Relaxed structures: FrScSe2

In FrScSe2, one Se atom in 16 was replaced by P, As or Bi. All runs used one cell of 32 atoms, in which the atoms and the lattice relaxed.

P substituting for Se in FrScSe2 (P63/mmc), 1 in 16, spin-polarized, relaxed in r2SCAN:
{"group": "P3m1", "cell": {"a": 8.15, "c": 16.732}, "sites": [["Fr", "1a", 0, 0, 0.2506], ["Fr", "1c", "2/3", "1/3", 0.7505], ["Fr", "3d", 0.0002, 0.5001, 0.2509], ["Fr", "3d", 0.1648, 0.3296, 0.748], ["P", "1a", 0, 0, 0.5759], ["Sc", "1b", "1/3", "2/3", 0.5013], ["Sc", "1b", "1/3", "2/3", 0.9997], ["Sc", "3d", 0.3331, 0.1666, 0.9997], ["Sc", "3d", 0.3361, 0.1681, 0.5019], ["Se", "1a", 0, 0, 0.9134], ["Se", "1c", "2/3", "1/3", 0.0862], ["Se", "1c", "2/3", "1/3", 0.4135], ["Se", "3d", 0.0008, 0.5004, 0.913], ["Se", "3d", 0.001, 0.5005, 0.5881], ["Se", "3d", 0.1662, 0.3324, 0.4151], ["Se", "3d", 0.1667, 0.3333, 0.0864]]}

P substituting for Se in FrScSe2 (P63/mmc), 1 in 16, spin-polarized, relaxed in PBEsol (doubtful):
{"group": "P3m1", "cell": {"a": 8.005, "c": 16.502}, "sites": [["Fr", "1a", 0, 0, 0.2502], ["Fr", "1c", "2/3", "1/3", 0.7494], ["Fr", "3d", 0.1654, 0.3308, 0.748], ["Fr", "3d", 0.5005, 0.001, 0.2509], ["P", "1a", 0, 0, 0.5834], ["Sc", "1b", "1/3", "2/3", 0.5004], ["Sc", "1b", "1/3", "2/3", 0.9998], ["Sc", "3d", 0.326, 0.163, 0.502], ["Sc", "3d", 0.3332, 0.1666, 0.9998], ["Se", "1a", 0, 0, 0.9124], ["Se", "1c", "2/3", "1/3", 0.0875], ["Se", "1c", "2/3", "1/3", 0.4147], ["Se", "3d", 0.0003, 0.5001, 0.9121], ["Se", "3d", 0.0019, 0.5009, 0.5882], ["Se", "3d", 0.1668, 0.3336, 0.0877], ["Se", "3d", 0.1672, 0.3344, 0.412]]}

As substituting for Se in FrScSe2 (P63/mmc), 1 in 16, spin-polarized, relaxed in r2SCAN:
{"group": "P3m1", "cell": {"a": 8.166, "c": 16.741}, "sites": [["As", "1a", 0, 0, 0.5794], ["Fr", "1a", 0, 0, 0.2507], ["Fr", "1c", "2/3", "1/3", 0.7499], ["Fr", "3d", 0.0009, 0.5004, 0.2505], ["Fr", "3d", 0.1661, 0.3322, 0.7489], ["Sc", "1b", "1/3", "2/3", 0.5008], ["Sc", "1b", "1/3", "2/3", 0.9999], ["Sc", "3d", 0.3331, 0.1666, 0.9999], ["Sc", "3d", 0.3404, 0.1702, 0.5009], ["Se", "1a", 0, 0, 0.9135], ["Se", "1c", "2/3", "1/3", 0.0863], ["Se", "1c", "2/3", "1/3", 0.412], ["Se", "3d", 0.0004, 0.5002, 0.9134], ["Se", "3d", 0.0007, 0.5003, 0.5874], ["Se", "3d", 0.1662, 0.3323, 0.4151], ["Se", "3d", 0.1666, 0.3332, 0.0863]]}

As substituting for Se in FrScSe2 (P63/mmc), 1 in 16, spin-polarized, relaxed in PBEsol:
{"group": "P3m1", "cell": {"a": 8.017, "c": 16.539}, "sites": [["As", "1a", 0, 0, 0.5861], ["Fr", "1a", 0, 0, 0.2501], ["Fr", "1c", "2/3", "1/3", 0.7494], ["Fr", "3d", 0.1669, 0.3337, 0.7495], ["Fr", "3d", 0.5, 0.0001, 0.2502], ["Sc", "1b", "1/3", "2/3", 0.0001], ["Sc", "1b", "1/3", "2/3", 0.5001], ["Sc", "3d", 0.333, 0.1665, 0.5005], ["Sc", "3d", 0.3331, 0.1665, 0], ["Se", "1a", 0, 0, 0.9125], ["Se", "1c", "2/3", "1/3", 0.0877], ["Se", "1c", "2/3", "1/3", 0.4124], ["Se", "3d", 0.0016, 0.5008, 0.5876], ["Se", "3d", 0.1667, 0.3334, 0.0878], ["Se", "3d", 0.1667, 0.3335, 0.4122], ["Se", "3d", 0.5, 0.0001, 0.9126]]}

Bi substituting for Se in FrScSe2 (P63/mmc), 1 in 16, spin-polarized, relaxed in r2SCAN:
{"group": "P3m1", "cell": {"a": 8.143, "c": 17.062}, "sites": [["Bi", "1a", 0, 0, 0.5991], ["Fr", "1a", 0, 0, 0.2496], ["Fr", "1c", "2/3", "1/3", 0.7428], ["Fr", "3d", 0.002, 0.501, 0.2476], ["Fr", "3d", 0.1736, 0.3473, 0.7588], ["Sc", "1b", "1/3", "2/3", 0.0021], ["Sc", "1b", "1/3", "2/3", 0.4978], ["Sc", "3d", 0.3336, 0.1668, 0.0018], ["Sc", "3d", 0.3426, 0.1713, 0.4931], ["Se", "1a", 0, 0, 0.916], ["Se", "1c", "2/3", "1/3", 0.0877], ["Se", "1c", "2/3", "1/3", 0.407], ["Se", "3d", 0.0012, 0.5006, 0.5829], ["Se", "3d", 0.1666, 0.3333, 0.087], ["Se", "3d", 0.1668, 0.3335, 0.411], ["Se", "3d", 0.5015, 0.003, 0.9171]]}

Bi substituting for Se in FrScSe2 (P63/mmc), 1 in 16, spin-polarized, relaxed in PBEsol:
{"group": "P3m1", "cell": {"a": 8.022, "c": 16.783}, "sites": [["Bi", "1a", 0, 0, 0.5999], ["Fr", "1a", 0, 0, 0.2496], ["Fr", "1c", "2/3", "1/3", 0.7431], ["Fr", "3d", 0.0022, 0.5011, 0.2475], ["Fr", "3d", 0.174, 0.3479, 0.7588], ["Sc", "1b", "1/3", "2/3", 0.0019], ["Sc", "1b", "1/3", "2/3", 0.4977], ["Sc", "3d", 0.3335, 0.1668, 0.0018], ["Sc", "3d", 0.3429, 0.1715, 0.493], ["Se", "1a", 0, 0, 0.9147], ["Se", "1c", "2/3", "1/3", 0.089], ["Se", "1c", "2/3", "1/3", 0.4057], ["Se", "3d", 0.0014, 0.5007, 0.5844], ["Se", "3d", 0.1667, 0.3335, 0.0881], ["Se", "3d", 0.1668, 0.3336, 0.4099], ["Se", "3d", 0.5016, 0.0031, 0.9159]]}
